Relaxed crystal structures

CsC2N3 (P63/m), relaxed in r2SCAN:
{"group": "P6_3/m", "cell": {"a": 11.998, "c": 6.545}, "sites": [["Cs", "6h", 0.3908, 0.3273, 0.25], ["C", "6h", 0.0815, 0.9577, 0.25], ["C", "6h", 0.2854, -0.0119, 0.25], ["N", "6h", 0.1299, 0.0856, 0.25], ["N", "6h", 0.1633, 0.9092, 0.25], ["N", "6h", 0.3991, 0.0493, 0.25]]}
